Relaxed structures: R-3m Sr2NI(0001) on C2/m Al2O3(100)

6 cells of Sr2NI(0001) on 5 of Al2O3(100), with [2-1-10] along [02-1]; the film is strained by +1.5% and −3.6% in the plane and +0.7% along its normal. The learned potential PET-MAD placed the film on the substrate, for up to three pairs of terminations. DFT then relaxed up to 6 Å on each side of the interface, with the rest of the substrate held and the rest of the film rigid, and the same atoms of each slab alone.

The interface (80 Al, 18 I, 18 N, 120 O and 36 Sr atoms), relaxed in r2SCAN+rVV10:
272
Lattice="-5.8057 5.6097 0 -8.7086 -5.6097 0 0 0 60.48" pbc="T T F"
O -7.257 -4.471 6.622
O -13.063 -1.299 6.646
O -10.161 -1.299 6.646
O -7.258 -1.299 6.646
O -4.355 -1.299 6.646
O -10.16 1.139 6.622
O -7.257 1.139 6.622
O -4.354 1.139 6.622
O -1.451 1.139 6.622
O -7.258 4.311 6.646
Al -11.611 -0.076 6.88
Al -8.708 -0.076 6.88
Al -5.805 -0.076 6.88
Al -2.902 -0.076 6.88
Al -5.805 5.534 6.88
Al -10.159 -2.891 7.46
Al -7.256 -2.891 7.46
Al -10.159 2.719 7.46
Al -7.256 2.719 7.46
Al -4.353 2.719 7.46
O -8.708 -2.907 8.475
O -5.805 -2.907 8.475
O -8.708 2.703 8.475
O -5.805 2.703 8.475
O -2.902 2.703 8.475
O -11.611 -0.051 8.699
O -8.708 -0.051 8.699
O -5.805 -0.051 8.699
O -2.902 -0.051 8.699
O -5.805 5.559 8.699
Al -13.062 -0.087 9.666
Al -10.159 -0.087 9.666
Al -7.256 -0.087 9.666
Al -4.354 -0.087 9.666
Al -1.451 -0.087 9.666
Al -8.708 -2.812 10.357
Al -5.805 -2.812 10.357
O -10.159 -1.645 10.449
O -7.256 -1.645 10.449
O -4.354 -1.645 10.449
Al -8.708 2.798 10.357
Al -5.805 2.798 10.357
Al -2.902 2.798 10.357
O -7.256 3.965 10.449
O -4.354 3.965 10.449
O -10.159 -4.156 10.555
O -7.256 -4.156 10.555
O -10.159 1.454 10.555
O -7.256 1.454 10.555
O -4.353 1.454 10.555
O -8.709 -2.974 12.303
O -5.806 -2.974 12.303
O -8.709 2.636 12.303
O -5.806 2.636 12.303
O -2.903 2.636 12.303
O -8.709 -5.504 12.431
O -11.611 0.106 12.431
O -8.709 0.106 12.431
O -5.806 0.106 12.431
O -2.903 0.106 12.431
Al -7.257 -4.326 12.473
Al -10.16 1.284 12.473
Al -7.257 1.284 12.473
Al -4.354 1.284 12.473
Al -1.451 1.284 12.473
Al -11.611 -1.447 13.241
Al -8.709 -1.447 13.241
Al -5.806 -1.447 13.241
Al -2.903 -1.448 13.241
Al -5.806 4.162 13.241
O -10.16 -1.497 14.223
O -7.257 -1.497 14.223
O -4.354 -1.497 14.223
O -7.257 4.113 14.223
O -4.354 4.113 14.223
O -10.16 -4.204 14.331
O -7.257 -4.204 14.331
O -10.16 1.406 14.331
O -7.257 1.406 14.331
O -4.354 1.406 14.331
Al -8.709 -4.253 15.313
Al -11.611 1.357 15.313
Al -8.709 1.357 15.313
Al -5.806 1.357 15.313
Al -2.903 1.357 15.313
Al -13.063 -1.375 16.081
Al -10.16 -1.375 16.081
Al -7.257 -1.375 16.081
Al -4.354 -1.375 16.081
O -11.611 -0.197 16.123
O -8.709 -0.197 16.123
O -5.806 -0.197 16.123
O -2.903 -0.197 16.123
Al -7.257 4.235 16.081
O -5.806 5.413 16.123
O -11.611 -2.727 16.251
O -8.709 -2.727 16.251
O -5.806 -2.727 16.251
O -8.709 2.883 16.251
O -5.806 2.883 16.251
O -10.16 -1.549 18.005
O -7.257 -1.549 18.005
O -4.354 -1.549 18.005
O -7.257 4.061 18.005
O -4.354 4.061 18.005
O -10.16 -4.079 18.133
O -7.257 -4.079 18.133
O -10.16 1.531 18.133
O -7.257 1.531 18.133
O -4.354 1.531 18.133
Al -8.709 -2.901 18.175
Al -5.806 -2.901 18.175
Al -8.709 2.709 18.175
Al -5.806 2.709 18.175
Al -2.903 2.709 18.175
Al -13.063 -0.022 18.943
Al -10.16 -0.022 18.943
Al -7.257 -0.022 18.943
Al -4.354 -0.022 18.943
Al -1.451 -0.022 18.943
O -11.611 -0.072 19.924
O -8.709 -0.072 19.924
O -5.806 -0.072 19.924
O -2.903 -0.072 19.924
O -5.806 5.538 19.924
O -11.611 -2.778 20.033
O -8.709 -2.779 20.033
O -5.806 -2.779 20.033
O -8.709 2.831 20.033
O -5.806 2.831 20.033
Al -10.16 -2.828 21.015
Al -7.257 -2.828 21.015
Al -10.16 2.782 21.015
Al -7.257 2.782 21.015
Al -4.354 2.782 21.015
Al -8.709 -5.559 21.783
O -7.257 -4.381 21.825
Al -11.611 0.05 21.783
Al -8.709 0.05 21.783
Al -5.806 0.05 21.783
Al -2.903 0.05 21.783
O -10.16 1.228 21.825
O -7.257 1.228 21.825
O -4.354 1.228 21.825
O -1.451 1.228 21.825
O -13.063 -1.302 21.953
O -10.16 -1.302 21.953
O -7.257 -1.302 21.953
O -4.354 -1.302 21.953
O -7.257 4.308 21.953
O -11.61 -0.124 23.708
O -8.707 -0.123 23.71
O -5.804 -0.126 23.705
O -2.901 -0.123 23.711
O -5.806 5.488 23.708
O -11.61 -2.636 23.826
O -8.707 -2.635 23.824
O -5.803 -2.636 23.82
O -8.708 2.975 23.826
O -5.805 2.977 23.817
Al -10.159 -1.467 23.9
Al -7.254 -1.468 23.9
Al -4.353 -1.467 23.903
Al -7.256 4.144 23.903
Al -4.354 4.143 23.9
Al -8.709 -4.192 24.605
Al -11.608 1.417 24.601
Al -8.71 1.417 24.606
Al -5.804 1.418 24.59
Al -2.897 1.417 24.609
O -7.254 -4.229 25.566
O -10.161 1.382 25.575
O -7.25 1.381 25.563
O -4.358 1.379 25.563
O -1.447 1.379 25.58
O -13.068 -1.369 25.782
O -10.158 -1.371 25.78
O -7.248 -1.374 25.781
O -4.355 -1.371 25.788
O -7.254 4.238 25.788
Al -11.612 -1.386 26.788
Al -8.704 -1.392 26.787
Al -5.803 -1.39 26.803
Al -2.901 -1.389 26.799
Al -5.805 4.222 26.803
Al -10.16 -4.2 27.41
Al -7.255 -4.204 27.381
Al -10.156 1.402 27.401
Al -7.257 1.405 27.377
Al -4.35 1.407 27.378
O -8.7 -2.976 27.606
O -5.805 -2.976 27.626
O -11.615 0.187 27.631
O -8.696 0.184 27.614
O -5.804 0.188 27.648
O -2.905 0.191 27.63
O -8.703 2.628 27.602
O -5.804 2.633 27.624
O -2.912 2.637 27.593
O -8.703 -5.424 27.651
I -10.386 -3.434 30.862
I -2.954 -1.464 30.908
I -9.824 0.408 30.902
Sr -8.982 -1.776 33.283
Sr -5.015 -0.897 33.347
Sr -1.232 0.056 33.282
Sr -8.034 1.95 33.258
Sr -3.995 2.834 33.293
Sr -11.82 0.997 33.366
N -8.291 -3.989 34.636
N -11.222 -1.186 34.65
N -7.321 -0.249 34.593
N -3.47 0.688 34.649
N -6.325 3.469 34.574
N -10.256 2.563 34.682
Sr -13.486 -0.572 35.935
Sr -5.742 1.323 35.916
Sr -10.558 -3.371 35.964
Sr -6.724 -2.416 35.955
Sr -2.824 -1.498 35.964
Sr -9.6 0.378 35.965
I -8.898 -1.803 38.495
I -5.028 -0.868 38.495
I -1.157 0.067 38.495
I -11.801 1.002 38.495
I -7.931 1.937 38.495
I -4.06 2.872 38.495
Sr -8.233 -3.986 41.053
Sr -11.136 -1.182 41.053
Sr -7.265 -0.247 41.053
Sr -3.395 0.688 41.053
Sr -10.168 2.558 41.053
Sr -6.297 3.493 41.053
N -10.512 -3.363 42.379
N -6.641 -2.428 42.379
N -2.771 -1.493 42.379
N -13.414 -0.558 42.379
N -9.544 0.377 42.379
N -5.673 1.312 42.379
Sr -8.919 -1.8 43.705
Sr -5.048 -0.865 43.705
Sr -1.178 0.07 43.705
Sr -11.822 1.005 43.705
Sr -7.951 1.94 43.705
Sr -4.081 2.875 43.705
I -8.253 -3.984 46.263
I -11.156 -1.18 46.263
I -7.286 -0.245 46.263
I -3.415 0.69 46.263
I -10.188 2.56 46.263
I -6.318 3.495 46.263
Sr -10.459 -3.358 48.784
Sr -6.568 -2.429 48.816
Sr -2.719 -1.488 48.784
Sr -13.341 -0.559 48.816
Sr -9.492 0.382 48.784
Sr -5.6 1.311 48.816
N -8.828 -1.806 50.08
N -1.087 0.064 50.08
N -7.861 1.934 50.08
N -5.006 -0.858 50.152
N -11.779 1.012 50.152
N -4.038 2.882 50.152
Sr -8.273 -3.965 51.42
Sr -7.306 -0.225 51.42
Sr -6.338 3.515 51.42
Sr -11.064 -1.19 51.483
Sr -3.323 0.68 51.483
Sr -10.096 2.55 51.483
I -10.379 -3.357 53.854
I -2.638 -1.487 53.854
I -9.412 0.383 53.854

The strained slab of R-3m Sr2NI(0001) alone (18 I, 18 N and 36 Sr atoms), relaxed in r2SCAN+rVV10:
72
Lattice="-5.8057 5.6097 0 -8.7086 -5.6097 0 0 0 36" pbc="T T F"
I -10.641 -3.37 6.511
I -2.9 -1.5 6.511
I -9.673 0.37 6.511
Sr -8.985 -1.798 8.892
Sr -1.244 0.072 8.892
Sr -8.018 1.942 8.892
Sr -5.003 -0.894 8.959
Sr -11.777 0.976 8.959
Sr -4.036 2.845 8.959
N -8.276 -3.999 10.22
N -7.308 -0.26 10.22
N -6.341 3.48 10.22
N -11.216 -1.185 10.287
N -3.475 0.685 10.287
N -10.248 2.555 10.287
Sr -10.56 -3.371 11.585
Sr -6.712 -2.429 11.554
Sr -2.819 -1.501 11.585
Sr -13.485 -0.559 11.554
Sr -9.592 0.369 11.585
Sr -5.744 1.311 11.554
I -8.895 -1.807 14.116
I -5.024 -0.873 14.116
I -1.154 0.062 14.116
I -11.798 0.997 14.116
I -7.927 1.932 14.116
I -4.057 2.867 14.116
Sr -8.229 -3.991 16.673
Sr -11.132 -1.186 16.673
Sr -7.262 -0.251 16.673
Sr -3.391 0.684 16.673
Sr -10.165 2.554 16.673
Sr -6.294 3.489 16.673
N -10.508 -3.368 17.999
N -6.638 -2.433 17.999
N -2.767 -1.498 17.999
N -13.411 -0.563 17.999
N -9.54 0.372 17.999
N -5.67 1.307 17.999
Sr -8.915 -1.805 19.325
Sr -5.045 -0.87 19.325
Sr -1.174 0.065 19.325
Sr -11.818 1 19.325
Sr -7.948 1.935 19.325
Sr -4.077 2.87 19.325
I -8.25 -3.989 21.883
I -11.153 -1.184 21.883
I -7.282 -0.249 21.883
I -3.412 0.686 21.883
I -10.185 2.556 21.883
I -6.314 3.491 21.883
Sr -10.456 -3.362 24.404
Sr -6.565 -2.434 24.436
Sr -2.715 -1.492 24.404
Sr -13.338 -0.564 24.436
Sr -9.488 0.378 24.404
Sr -5.597 1.306 24.436
N -8.825 -1.811 25.7
N -1.084 0.059 25.7
N -7.857 1.929 25.7
N -5.003 -0.863 25.772
N -11.776 1.007 25.772
N -4.035 2.877 25.772
Sr -8.27 -3.969 27.04
Sr -7.302 -0.229 27.04
Sr -6.335 3.51 27.04
Sr -11.06 -1.195 27.103
Sr -3.319 0.675 27.103
Sr -10.093 2.545 27.103
I -10.376 -3.361 29.474
I -2.635 -1.492 29.474
I -9.408 0.378 29.474
